Relaxed surfaces of Pt3Sc2Mg2 (I4/mmm)

Miller indices refer to the conventional cell with roughly a = 3.2 Å, c = 23.0 Å. A slab's termination, or an adsorbate's site, needn't be the most stable one. Unless it was free, the lattice is the bulk crystal's, which may come from another functional.

A (001) slab (2 Mg, 3 Pt and 2 Sc atoms), relaxed in r2SCAN:
7
Lattice="3.3454 0 0 0 3.3454 0 0 0 23.9791" pbc="T T F"
Mg 0 0 7.436
Pt 1.673 1.673 8.869
Sc 0 0 10.39
Pt 1.673 1.673 11.99
Sc 0 0 13.589
Pt 1.673 1.673 15.11
Mg 0 0 16.543
